Relaxed point defects in B7AsP6 (R3m)

Each is one defect in a periodic cell, named by the atoms that it adds and removes. Nearby atoms may have rearranged, and its site needn't be the most stable one. Unless it was free, the lattice is the bulk crystal's, which may come from another functional.

One interstitial H atom (As32B224HP192, charge +1), loosely relaxed in r2SCAN:
449
Lattice="-12.9156 0 0 -6.4578 -11.1852 0 -6.4578 3.7284 37.0539" pbc="T T T"
As -17.759 -8.385 2.077
As -14.535 -8.392 2.08
As -11.308 -8.39 2.08
As -8.086 -8.383 2.071
As -16.145 -5.592 2.079
As -12.921 -5.6 2.08
As -9.691 -5.595 2.078
As -6.459 -5.591 2.077
As -14.528 -2.802 2.075
As -11.302 -2.812 2.068
As -8.069 -2.8 2.077
As -4.842 -2.797 2.078
As -12.915 0 2.084
As -9.68 -0.004 2.077
As -6.455 -0.001 2.079
As -3.231 0.003 2.076
B -16.151 -9.326 2.81
B -12.921 -9.323 2.815
B -9.692 -9.319 2.814
B -6.468 -9.313 2.799
B -14.535 -6.529 2.816
B -11.304 -6.526 2.815
B -8.074 -6.522 2.811
B -4.844 -6.52 2.813
B -12.916 -3.735 2.813
B -9.685 -3.731 2.809
B -6.455 -3.729 2.815
B -3.227 -3.727 2.813
B -11.297 -0.946 2.795
B -8.066 -0.936 2.813
B -4.839 -0.933 2.813
B -1.612 -0.933 2.799
As -16.163 -9.332 4.879
As -12.929 -9.322 4.887
As -9.714 -9.317 4.886
As -6.517 -9.198 4.863
As -17.75 -6.5 4.884
As -14.539 -6.537 4.887
As -11.308 -6.527 4.887
As -8.077 -6.506 4.883
As -12.927 -3.752 4.885
As -16.138 -3.716 4.884
As -9.674 -3.737 4.882
As -6.453 -3.726 4.887
As -11.214 -1.046 4.855
As -14.52 -0.929 4.857
As -8.039 -0.938 4.884
As -4.825 -0.933 4.883
H -18.358 -10.63 5.32
B -17.769 -8.363 5.635
B -14.55 -8.401 5.64
B -11.322 -8.388 5.641
B -16.135 -5.58 5.64
B -12.927 -5.61 5.64
B -9.698 -5.596 5.645
B -6.457 -5.589 5.639
B -14.517 -2.783 5.639
B -8.067 -2.798 5.64
B -4.838 -2.794 5.637
B -9.661 -0.023 5.634
B -6.436 0.003 5.64
B -3.207 0.006 5.639
B -8.132 -8.366 5.663
B -11.315 -2.855 5.664
B -12.934 0.005 5.688
P -17.765 -8.384 7.601
P -14.537 -8.392 7.602
P -11.31 -8.39 7.604
P -8.085 -8.382 7.617
P -16.145 -5.59 7.602
P -12.921 -5.598 7.603
P -9.692 -5.594 7.608
P -6.46 -5.591 7.602
P -14.529 -2.795 7.602
P -11.303 -2.809 7.617
P -8.072 -2.798 7.602
P -4.843 -2.795 7.6
P -12.921 0.001 7.635
P -9.685 -0.007 7.6
P -6.456 -0.001 7.602
P -3.229 0.001 7.603
B -19.378 -9.312 8.265
B -16.149 -9.323 8.256
B -12.92 -9.322 8.262
B -9.693 -9.32 8.266
B -17.76 -6.52 8.261
B -14.534 -6.527 8.262
B -11.306 -6.526 8.264
B -8.075 -6.519 8.267
B -16.144 -3.726 8.261
B -12.919 -3.732 8.266
B -9.684 -3.731 8.267
B -6.456 -3.727 8.262
B -14.537 -0.934 8.267
B -11.298 -0.937 8.262
B -8.07 -0.934 8.261
B -4.843 -0.932 8.261
P -16.148 -9.322 10.244
P -12.919 -9.322 10.248
P -17.76 -6.523 10.247
P -14.533 -6.526 10.247
P -11.304 -6.525 10.249
P -16.145 -3.727 10.247
P -12.918 -3.731 10.25
P -6.458 -3.727 10.247
P -11.3 -0.934 10.249
P -8.072 -0.933 10.247
P -4.844 -0.932 10.247
P -19.376 -9.317 10.251
P -9.691 -9.321 10.25
P -8.074 -6.522 10.251
P -9.686 -3.73 10.251
P -14.532 -0.932 10.252
B -17.761 -8.388 10.902
B -14.535 -8.39 10.902
B -11.306 -8.39 10.904
B -8.077 -8.388 10.904
B -16.147 -5.593 10.903
B -12.92 -5.595 10.904
B -9.69 -5.594 10.905
B -6.459 -5.592 10.903
B -14.532 -2.797 10.905
B -11.304 -2.799 10.903
B -8.073 -2.797 10.904
B -4.845 -2.796 10.903
B -12.917 0 10.903
B -9.688 -0.001 10.902
B -6.46 -0.001 10.903
B -3.232 0 10.905
P -17.761 -8.388 12.865
P -14.534 -8.389 12.865
P -11.305 -8.389 12.866
P -8.075 -8.388 12.866
P -16.147 -5.592 12.865
P -12.919 -5.593 12.866
P -9.689 -5.593 12.867
P -6.46 -5.592 12.866
P -14.532 -2.796 12.866
P -11.303 -2.796 12.866
P -8.073 -2.796 12.866
P -4.845 -2.796 12.866
P -12.917 0.001 12.866
P -9.689 0 12.865
P -6.46 0 12.866
P -3.231 0 12.867
B -19.377 -7.457 13.514
B -16.148 -7.457 13.514
B -12.92 -7.458 13.514
B -9.691 -7.458 13.515
B -17.762 -4.661 13.515
B -14.533 -4.661 13.515
B -11.305 -4.661 13.514
B -8.076 -4.661 13.515
B -16.147 -1.865 13.515
B -12.918 -1.865 13.514
B -9.689 -1.865 13.514
B -6.46 -1.865 13.515
B -14.533 0.932 13.514
B -11.304 0.932 13.514
B -8.076 0.932 13.514
B -4.847 0.932 13.515
P -19.376 -7.456 15.479
P -16.147 -7.456 15.479
P -12.919 -7.456 15.479
P -9.69 -7.457 15.479
P -17.761 -4.66 15.48
P -14.533 -4.66 15.48
P -11.304 -4.66 15.479
P -8.075 -4.66 15.479
P -16.147 -1.864 15.48
P -12.918 -1.864 15.48
P -9.689 -1.864 15.479
P -6.46 -1.864 15.48
P -14.532 0.932 15.479
P -11.303 0.933 15.479
P -8.075 0.932 15.479
P -4.846 0.932 15.48
B -19.377 -9.322 16.128
B -16.148 -9.321 16.128
B -12.919 -9.321 16.128
B -9.69 -9.322 16.128
B -17.763 -6.525 16.128
B -14.534 -6.525 16.128
B -11.305 -6.526 16.128
B -8.076 -6.526 16.128
B -16.148 -3.729 16.128
B -12.919 -3.729 16.128
B -9.69 -3.729 16.128
B -6.461 -3.729 16.128
B -14.533 -0.932 16.128
B -11.304 -0.933 16.128
B -8.076 -0.932 16.128
B -4.847 -0.932 16.128
P -19.376 -9.321 18.093
P -16.147 -9.321 18.093
P -12.918 -9.321 18.093
P -9.689 -9.321 18.093
P -17.762 -6.525 18.093
P -14.533 -6.524 18.093
P -11.304 -6.525 18.093
P -8.075 -6.525 18.093
P -16.147 -3.729 18.094
P -12.918 -3.728 18.093
P -9.689 -3.729 18.093
P -6.46 -3.728 18.093
P -14.532 -0.932 18.093
P -11.304 -0.932 18.093
P -8.075 -0.932 18.093
P -4.846 -0.932 18.094
B -20.991 -8.39 18.742
B -17.762 -8.39 18.742
B -14.533 -8.389 18.742
B -11.305 -8.39 18.742
B -19.377 -5.594 18.742
B -16.148 -5.594 18.742
B -12.919 -5.594 18.742
B -9.69 -5.594 18.742
B -17.762 -2.797 18.742
B -14.533 -2.797 18.742
B -11.304 -2.797 18.742
B -8.076 -2.797 18.741
B -16.148 -0.001 18.742
B -12.919 -0.001 18.742
B -9.69 -0.001 18.742
B -6.461 -0.001 18.742
P -20.99 -8.39 20.707
P -17.761 -8.39 20.707
P -14.532 -8.389 20.707
P -11.303 -8.39 20.707
P -19.376 -5.593 20.707
P -16.147 -5.594 20.707
P -12.918 -5.593 20.708
P -9.689 -5.594 20.707
P -17.761 -2.797 20.707
P -14.532 -2.797 20.707
P -11.303 -2.797 20.707
P -8.074 -2.797 20.707
P -16.147 -0.001 20.707
P -12.917 -0.001 20.707
P -9.689 -0.001 20.707
P -6.46 -0.001 20.707
B -19.376 -7.458 21.356
B -16.147 -7.459 21.356
B -12.918 -7.458 21.357
B -9.689 -7.459 21.356
B -17.762 -4.662 21.356
B -14.533 -4.662 21.356
B -11.304 -4.662 21.357
B -8.075 -4.662 21.356
B -16.147 -1.866 21.356
B -12.918 -1.866 21.356
B -9.69 -1.866 21.356
B -6.461 -1.866 21.356
B -14.533 0.93 21.356
B -11.304 0.93 21.357
B -8.075 0.931 21.356
B -4.846 0.93 21.356
P -22.604 -7.459 23.322
P -19.375 -7.459 23.321
P -16.146 -7.459 23.322
P -12.917 -7.459 23.322
P -20.989 -4.662 23.321
P -17.76 -4.662 23.321
P -14.531 -4.662 23.322
P -11.303 -4.662 23.322
P -19.375 -1.866 23.321
P -16.146 -1.866 23.321
P -12.917 -1.866 23.321
P -9.688 -1.866 23.321
P -17.76 0.93 23.321
P -14.531 0.93 23.321
P -11.303 0.93 23.322
P -8.074 0.931 23.322
B -20.99 -6.527 23.971
B -17.761 -6.527 23.971
B -14.532 -6.527 23.971
B -11.303 -6.527 23.971
B -19.376 -3.731 23.97
B -16.147 -3.731 23.97
B -12.918 -3.731 23.971
B -9.689 -3.731 23.971
B -17.761 -0.935 23.97
B -14.532 -0.935 23.97
B -11.303 -0.935 23.971
B -8.075 -0.935 23.971
B -16.147 1.861 23.97
B -12.918 1.862 23.971
B -9.689 1.862 23.971
B -6.46 1.862 23.971
P -20.988 -6.527 25.935
P -17.76 -6.527 25.935
P -14.531 -6.527 25.936
P -11.302 -6.527 25.936
P -19.374 -3.731 25.935
P -16.145 -3.731 25.935
P -12.916 -3.731 25.935
P -9.687 -3.731 25.936
P -17.76 -0.934 25.935
P -14.531 -0.934 25.935
P -11.302 -0.934 25.936
P -8.073 -0.934 25.935
P -16.145 1.862 25.935
P -12.916 1.862 25.936
P -9.687 1.862 25.936
P -6.458 1.862 25.936
B -20.989 -8.392 26.585
B -17.761 -8.392 26.585
B -14.532 -8.392 26.585
B -11.302 -8.392 26.586
B -19.375 -5.596 26.585
B -16.146 -5.595 26.585
B -12.917 -5.596 26.585
B -9.688 -5.596 26.586
B -17.76 -2.799 26.584
B -14.532 -2.799 26.585
B -11.303 -2.8 26.585
B -8.073 -2.799 26.585
B -16.146 -0.004 26.585
B -12.917 -0.003 26.585
B -9.688 -0.003 26.585
B -6.459 -0.003 26.585
P -19.374 -5.595 28.549
P -16.145 -5.595 28.549
P -12.916 -5.595 28.55
P -20.988 -2.799 28.549
P -17.759 -2.799 28.549
P -14.53 -2.799 28.549
P -11.301 -2.799 28.549
P -19.374 -0.002 28.549
P -16.145 -0.002 28.549
P -12.916 -0.003 28.549
P -9.687 -0.003 28.55
P -17.759 2.794 28.55
P -14.531 2.794 28.549
P -11.302 2.794 28.55
P -8.073 2.794 28.55
P -22.603 -5.595 28.55
B -22.604 -7.46 29.2
B -19.375 -7.46 29.2
B -16.146 -7.46 29.2
B -12.917 -7.46 29.2
B -20.989 -4.664 29.2
B -17.76 -4.663 29.2
B -14.531 -4.664 29.2
B -11.303 -4.664 29.2
B -19.374 -1.868 29.2
B -16.146 -1.868 29.199
B -12.917 -1.868 29.2
B -9.688 -1.868 29.2
B -17.76 0.929 29.2
B -14.531 0.929 29.2
B -11.302 0.929 29.2
B -8.074 0.929 29.2
P -22.603 -7.459 31.164
P -19.374 -7.459 31.164
P -16.146 -7.459 31.164
P -12.917 -7.46 31.164
P -20.989 -4.663 31.164
P -17.76 -4.663 31.164
P -14.531 -4.663 31.164
P -11.302 -4.663 31.164
P -19.374 -1.867 31.163
P -16.145 -1.866 31.163
P -12.916 -1.866 31.164
P -9.687 -1.867 31.164
P -17.76 0.929 31.164
P -14.53 0.93 31.164
P -11.302 0.93 31.164
P -8.073 0.93 31.164
B -20.99 -6.528 31.815
B -17.761 -6.528 31.815
B -14.532 -6.528 31.815
B -11.303 -6.528 31.815
B -19.375 -3.731 31.815
B -16.147 -3.731 31.815
B -12.918 -3.732 31.815
B -9.689 -3.732 31.815
B -17.76 -0.936 31.814
B -14.531 -0.935 31.814
B -11.302 -0.935 31.815
B -8.074 -0.935 31.815
B -16.146 1.861 31.814
B -12.917 1.861 31.815
B -9.688 1.862 31.815
B -6.46 1.861 31.815
P -24.219 -6.527 33.779
P -20.99 -6.527 33.779
P -17.761 -6.527 33.778
P -14.532 -6.527 33.778
P -22.604 -3.731 33.779
P -19.375 -3.731 33.778
P -16.147 -3.73 33.778
P -12.917 -3.73 33.778
P -20.989 -0.935 33.778
P -17.76 -0.935 33.778
P -14.531 -0.934 33.777
P -11.302 -0.934 33.779
P -19.375 1.861 33.779
P -16.145 1.861 33.778
P -12.916 1.862 33.779
P -9.688 1.863 33.779
B -22.606 -5.596 34.43
B -19.377 -5.596 34.431
B -16.148 -5.595 34.429
B -12.919 -5.596 34.43
B -20.99 -2.8 34.431
B -17.762 -2.8 34.43
B -14.533 -2.799 34.429
B -11.304 -2.799 34.43
B -19.376 -0.004 34.429
B -16.146 -0.004 34.429
B -12.917 -0.003 34.43
B -9.688 -0.002 34.43
B -17.761 2.793 34.429
B -14.532 2.793 34.43
B -11.303 2.794 34.43
B -8.073 2.794 34.43
P -22.605 -5.596 36.396
P -19.376 -5.595 36.395
P -16.149 -5.594 36.393
P -12.918 -5.593 36.395
P -20.99 -2.799 36.396
P -17.762 -2.799 36.395
P -14.533 -2.797 36.394
P -11.303 -2.797 36.395
P -19.376 -0.005 36.392
P -16.145 -0.004 36.393
P -12.916 -0.002 36.395
P -9.688 -0.002 36.394
P -17.759 2.793 36.394
P -14.53 2.793 36.395
P -11.302 2.795 36.395
P -8.073 2.795 36.396
B -12.914 -7.458 37.033
B -20.993 -4.664 37.034
B -17.764 -4.663 37.034
B -14.536 -4.663 37.028
B -11.305 -4.662 37.032
B -19.377 -1.869 37.034
B -16.149 -1.868 37.032
B -12.919 -1.866 37.032
B -9.689 -1.866 37.033
B -17.762 0.926 37.026
B -14.532 0.928 37.032
B -11.302 0.93 37.033
B -8.073 0.929 37.031
B -16.146 3.723 37.031
B -12.917 3.726 37.034
B -9.688 3.727 37.031

One interstitial H atom (As32B224HP192, charge -1), relaxed in r2SCAN:
449
Lattice="-12.9156 0 0 -6.4578 -11.1852 0 -6.4578 3.7284 37.0539" pbc="T T T"
As -17.762 -8.392 2.089
As -14.533 -8.39 2.09
As -11.303 -8.391 2.088
As -8.075 -8.391 2.09
As -16.148 -5.594 2.088
As -12.919 -5.595 2.089
As -9.691 -5.594 2.089
As -6.462 -5.595 2.089
As -14.533 -2.799 2.087
As -11.305 -2.797 2.09
As -8.075 -2.799 2.088
As -4.847 -2.798 2.089
As -12.919 -0.002 2.09
As -9.691 -0.002 2.091
As -6.461 -0.001 2.089
As -3.233 -0.003 2.088
B -16.146 -9.322 2.822
B -12.917 -9.322 2.819
B -9.689 -9.324 2.819
B -6.46 -9.322 2.822
B -14.533 -6.525 2.819
B -11.304 -6.526 2.821
B -8.076 -6.526 2.819
B -4.846 -6.526 2.819
B -12.919 -3.73 2.82
B -9.689 -3.729 2.82
B -6.46 -3.73 2.82
B -3.231 -3.729 2.82
B -11.305 -0.933 2.822
B -8.075 -0.934 2.82
B -4.847 -0.934 2.82
B -1.618 -0.934 2.82
As -19.376 -9.321 4.894
As -16.145 -9.322 4.895
As -12.917 -9.32 4.891
As -9.69 -9.322 4.891
As -17.761 -6.525 4.891
As -14.533 -6.524 4.89
As -11.305 -6.525 4.894
As -8.077 -6.525 4.891
As -16.147 -3.728 4.892
As -12.918 -3.729 4.892
As -9.69 -3.728 4.892
As -6.46 -3.73 4.893
As -14.533 -0.932 4.892
As -11.306 -0.93 4.894
As -8.075 -0.932 4.892
As -4.848 -0.931 4.892
B -17.761 -8.387 5.637
B -14.529 -8.387 5.634
B -11.304 -8.391 5.636
B -8.079 -8.389 5.633
B -16.148 -5.593 5.636
B -12.92 -5.593 5.636
B -9.691 -5.592 5.637
B -6.462 -5.595 5.635
B -14.534 -2.797 5.636
B -11.306 -2.799 5.633
B -8.075 -2.797 5.636
B -4.847 -2.796 5.635
B -12.923 -0.001 5.639
B -9.688 -0.002 5.638
B -6.462 0.001 5.636
B -3.234 -0.001 5.636
P -17.76 -8.389 7.6
P -14.525 -8.386 7.595
P -11.302 -8.391 7.601
P -8.079 -8.389 7.594
P -16.145 -5.594 7.6
P -12.919 -5.592 7.601
P -9.687 -5.591 7.601
P -6.46 -5.595 7.599
P -14.532 -2.797 7.6
P -11.305 -2.8 7.594
P -8.075 -2.796 7.6
P -4.846 -2.797 7.599
P -12.92 -0.001 7.603
P -9.688 0 7.601
P -6.46 0.001 7.6
P -3.231 -0.001 7.6
B -19.369 -9.322 8.257
B -16.148 -9.322 8.256
B -12.915 -9.318 8.257
B -9.687 -9.32 8.257
B -17.759 -6.523 8.257
B -14.529 -6.525 8.257
B -11.302 -6.524 8.257
B -8.074 -6.526 8.257
B -16.144 -3.73 8.255
B -12.915 -3.728 8.257
B -9.689 -3.727 8.257
B -6.461 -3.729 8.255
B -14.535 -0.934 8.259
B -11.302 -0.927 8.257
B -8.071 -0.931 8.258
B -4.845 -0.929 8.255
H -11.293 0.94 9.477
P -19.328 -9.349 10.219
P -16.193 -9.349 10.215
P -12.923 -9.315 10.243
P -9.68 -9.319 10.244
P -17.758 -6.52 10.243
P -14.529 -6.534 10.243
P -11.302 -6.525 10.243
P -8.072 -6.534 10.243
P -16.143 -3.731 10.24
P -12.91 -3.722 10.243
P -9.695 -3.721 10.244
P -6.461 -3.73 10.241
P -14.535 -0.935 10.244
P -11.302 -0.877 10.219
P -8.068 -0.932 10.244
P -4.845 -0.929 10.24
B -17.76 -8.371 10.908
B -14.543 -8.398 10.889
B -11.301 -8.394 10.892
B -8.061 -8.403 10.89
B -16.143 -5.593 10.894
B -12.921 -5.59 10.893
B -9.684 -5.591 10.893
B -6.46 -5.593 10.894
B -14.534 -2.799 10.894
B -11.307 -2.777 10.892
B -8.073 -2.797 10.894
B -4.845 -2.797 10.894
B -12.934 -0.01 10.909
B -9.671 -0.009 10.908
B -6.457 0.001 10.894
B -3.233 -0.002 10.894
P -14.531 -8.389 12.849
P -17.759 -8.383 12.859
P -11.302 -8.389 12.856
P -8.072 -8.391 12.85
P -16.144 -5.594 12.856
P -12.917 -5.592 12.856
P -9.688 -5.593 12.857
P -6.459 -5.594 12.857
P -14.53 -2.796 12.857
P -11.303 -2.794 12.851
P -8.074 -2.796 12.858
P -4.845 -2.797 12.856
P -12.921 -0.002 12.861
P -9.682 -0.002 12.86
P -6.459 0.002 12.856
P -3.229 0.001 12.856
B -19.376 -7.459 13.51
B -16.144 -7.459 13.51
B -12.919 -7.458 13.509
B -9.686 -7.459 13.508
B -17.76 -4.662 13.508
B -14.532 -4.661 13.509
B -11.303 -4.658 13.509
B -8.074 -4.662 13.508
B -16.146 -1.865 13.508
B -12.917 -1.866 13.512
B -9.69 -1.865 13.511
B -6.46 -1.864 13.508
B -14.532 0.933 13.511
B -11.302 0.932 13.506
B -8.073 0.934 13.511
B -4.844 0.931 13.508
P -19.376 -7.457 15.473
P -16.144 -7.457 15.473
P -12.916 -7.456 15.473
P -9.688 -7.457 15.473
P -17.76 -4.661 15.472
P -14.53 -4.661 15.473
P -11.302 -4.661 15.473
P -8.074 -4.661 15.473
P -16.146 -1.864 15.472
P -12.916 -1.866 15.474
P -9.688 -1.865 15.474
P -6.46 -1.864 15.473
P -14.532 0.933 15.474
P -11.302 0.932 15.471
P -8.072 0.934 15.473
P -4.845 0.933 15.473
B -19.375 -9.322 16.125
B -16.146 -9.322 16.125
B -12.917 -9.321 16.127
B -9.689 -9.321 16.126
B -17.761 -6.527 16.125
B -14.531 -6.526 16.127
B -11.303 -6.526 16.127
B -8.075 -6.526 16.126
B -16.147 -3.73 16.124
B -12.917 -3.73 16.126
B -9.689 -3.73 16.126
B -6.46 -3.73 16.124
B -14.532 -0.933 16.125
B -11.303 -0.933 16.125
B -8.075 -0.932 16.125
B -4.846 -0.933 16.124
P -19.374 -9.321 18.09
P -16.146 -9.321 18.09
P -12.916 -9.321 18.091
P -9.688 -9.32 18.09
P -17.76 -6.525 18.09
P -14.53 -6.525 18.091
P -11.302 -6.525 18.091
P -8.074 -6.525 18.09
P -16.146 -3.729 18.09
P -12.916 -3.729 18.09
P -9.688 -3.729 18.09
P -6.459 -3.729 18.089
P -14.531 -0.933 18.09
P -11.302 -0.932 18.09
P -8.074 -0.932 18.09
P -4.845 -0.932 18.09
B -20.99 -8.389 18.741
B -17.761 -8.39 18.741
B -14.532 -8.39 18.742
B -11.303 -8.389 18.743
B -19.376 -5.594 18.741
B -16.147 -5.594 18.741
B -12.917 -5.594 18.743
B -9.689 -5.594 18.743
B -17.761 -2.797 18.741
B -14.532 -2.798 18.741
B -11.303 -2.797 18.742
B -8.075 -2.797 18.741
B -16.147 -0.001 18.741
B -12.918 -0.001 18.742
B -9.689 -0.001 18.742
B -6.46 -0.001 18.742
P -20.989 -8.389 20.706
P -17.76 -8.389 20.706
P -14.531 -8.389 20.707
P -11.302 -8.389 20.707
P -19.375 -5.593 20.706
P -16.146 -5.593 20.707
P -12.917 -5.593 20.707
P -9.688 -5.593 20.707
P -17.76 -2.797 20.706
P -14.531 -2.797 20.706
P -11.302 -2.797 20.707
P -8.073 -2.797 20.706
P -16.146 0 20.706
P -12.917 -0.001 20.707
P -9.688 -0.001 20.707
P -6.459 0 20.707
B -19.376 -7.458 21.357
B -16.147 -7.458 21.357
B -12.918 -7.458 21.358
B -9.689 -7.458 21.358
B -17.761 -4.662 21.357
B -14.532 -4.662 21.358
B -11.303 -4.662 21.358
B -8.074 -4.662 21.358
B -16.146 -1.865 21.357
B -12.918 -1.866 21.358
B -9.689 -1.866 21.358
B -6.46 -1.866 21.357
B -14.532 0.931 21.357
B -11.304 0.931 21.357
B -8.074 0.931 21.357
B -4.845 0.931 21.358
P -22.603 -7.458 23.323
P -19.374 -7.458 23.323
P -16.146 -7.458 23.323
P -12.917 -7.458 23.323
P -20.989 -4.661 23.323
P -17.76 -4.661 23.322
P -14.531 -4.661 23.323
P -11.302 -4.661 23.323
P -19.374 -1.865 23.323
P -16.145 -1.865 23.322
P -12.917 -1.865 23.323
P -9.688 -1.865 23.323
P -17.76 0.931 23.323
P -14.531 0.931 23.323
P -11.302 0.931 23.323
P -8.073 0.931 23.323
B -20.99 -6.526 23.974
B -17.761 -6.526 23.973
B -14.532 -6.526 23.973
B -11.303 -6.526 23.974
B -19.375 -3.73 23.974
B -16.146 -3.73 23.973
B -12.918 -3.73 23.974
B -9.689 -3.73 23.974
B -17.761 -0.934 23.973
B -14.532 -0.934 23.974
B -11.303 -0.934 23.973
B -8.074 -0.934 23.973
B -16.146 1.863 23.973
B -12.918 1.863 23.973
B -9.689 1.863 23.973
B -6.46 1.863 23.973
P -20.989 -6.526 25.939
P -17.76 -6.526 25.938
P -14.531 -6.526 25.938
P -11.302 -6.525 25.938
P -19.374 -3.729 25.938
P -16.146 -3.729 25.938
P -12.917 -3.729 25.939
P -9.688 -3.729 25.939
P -17.76 -0.933 25.938
P -14.531 -0.933 25.938
P -11.302 -0.933 25.938
P -8.073 -0.933 25.938
P -16.146 1.863 25.938
P -12.917 1.863 25.938
P -9.688 1.863 25.938
P -6.459 1.863 25.938
B -20.99 -8.391 26.59
B -17.761 -8.391 26.589
B -14.532 -8.391 26.589
B -11.304 -8.391 26.589
B -19.375 -5.594 26.59
B -16.147 -5.594 26.59
B -12.918 -5.595 26.589
B -9.689 -5.594 26.59
B -17.761 -2.798 26.59
B -14.532 -2.798 26.589
B -11.303 -2.798 26.59
B -8.074 -2.798 26.589
B -16.146 -0.002 26.59
B -12.918 -0.002 26.59
B -9.689 -0.002 26.589
B -6.46 -0.002 26.59
P -22.603 -5.594 28.555
P -19.374 -5.594 28.554
P -16.146 -5.594 28.554
P -12.917 -5.594 28.554
P -20.989 -2.797 28.554
P -17.76 -2.797 28.554
P -14.531 -2.797 28.554
P -11.302 -2.797 28.554
P -19.375 -0.001 28.554
P -16.145 -0.001 28.554
P -12.917 -0.001 28.554
P -9.688 -0.001 28.554
P -17.76 2.795 28.554
P -14.531 2.795 28.554
P -11.302 2.795 28.554
P -8.073 2.795 28.554
B -22.604 -7.459 29.205
B -19.375 -7.459 29.206
B -16.146 -7.459 29.205
B -12.918 -7.459 29.205
B -20.99 -4.662 29.206
B -17.761 -4.662 29.206
B -14.532 -4.662 29.205
B -11.303 -4.662 29.206
B -19.375 -1.866 29.205
B -16.146 -1.866 29.206
B -12.917 -1.866 29.206
B -9.688 -1.866 29.206
B -17.761 0.93 29.205
B -14.532 0.93 29.206
B -11.303 0.93 29.205
B -8.074 0.93 29.205
P -22.604 -7.458 31.17
P -19.375 -7.458 31.17
P -16.146 -7.458 31.17
P -12.917 -7.458 31.17
P -20.989 -4.661 31.17
P -17.76 -4.661 31.17
P -14.531 -4.661 31.17
P -11.302 -4.662 31.17
P -19.375 -1.865 31.17
P -16.146 -1.865 31.17
P -12.917 -1.865 31.17
P -9.688 -1.865 31.17
P -17.76 0.931 31.17
P -14.531 0.931 31.17
P -11.302 0.931 31.17
P -8.074 0.931 31.17
B -20.99 -6.526 31.822
B -17.761 -6.526 31.822
B -14.532 -6.526 31.822
B -11.303 -6.527 31.822
B -19.376 -3.73 31.822
B -16.147 -3.73 31.822
B -12.918 -3.73 31.822
B -9.689 -3.73 31.822
B -17.761 -0.934 31.822
B -14.532 -0.934 31.822
B -11.303 -0.934 31.822
B -8.075 -0.934 31.822
B -16.147 1.863 31.822
B -12.918 1.862 31.822
B -9.689 1.863 31.821
B -6.46 1.862 31.822
P -24.219 -6.526 33.787
P -20.99 -6.526 33.787
P -17.761 -6.526 33.787
P -14.532 -6.526 33.786
P -22.604 -3.73 33.786
P -19.376 -3.73 33.787
P -16.147 -3.729 33.786
P -12.918 -3.73 33.786
P -20.99 -0.933 33.787
P -17.761 -0.933 33.787
P -14.532 -0.933 33.787
P -11.303 -0.933 33.786
P -19.375 1.863 33.786
P -16.147 1.863 33.786
P -12.918 1.863 33.786
P -9.689 1.863 33.786
B -22.605 -5.595 34.438
B -19.377 -5.595 34.438
B -16.148 -5.595 34.438
B -12.919 -5.595 34.438
B -20.991 -2.798 34.438
B -17.762 -2.798 34.438
B -14.533 -2.798 34.438
B -11.304 -2.798 34.438
B -19.377 -0.002 34.438
B -16.148 -0.002 34.438
B -12.919 -0.002 34.438
B -9.69 -0.002 34.438
B -17.762 2.794 34.439
B -14.533 2.794 34.438
B -11.305 2.794 34.438
B -8.076 2.795 34.438
P -22.605 -5.594 36.404
P -19.377 -5.594 36.404
P -16.148 -5.594 36.404
P -12.918 -5.594 36.404
P -20.991 -2.798 36.405
P -17.762 -2.798 36.404
P -14.533 -2.798 36.405
P -11.304 -2.798 36.404
P -19.376 -0.001 36.404
P -16.148 -0.001 36.404
P -12.919 -0.002 36.404
P -9.69 -0.002 36.404
P -17.762 2.795 36.405
P -14.533 2.795 36.404
P -11.304 2.795 36.404
P -8.075 2.795 36.404
B -20.992 -4.663 37.043
B -17.763 -4.663 37.042
B -14.534 -4.663 37.043
B -11.305 -4.663 37.043
B -19.377 -1.867 37.043
B -16.149 -1.866 37.043
B -12.92 -1.867 37.043
B -9.691 -1.866 37.042
B -17.763 0.93 37.044
B -14.534 0.93 37.043
B -11.305 0.93 37.043
B -8.077 0.93 37.042
B -16.149 3.726 37.044
B -12.92 3.726 37.043
B -9.691 3.726 37.042
B -6.462 3.726 37.044
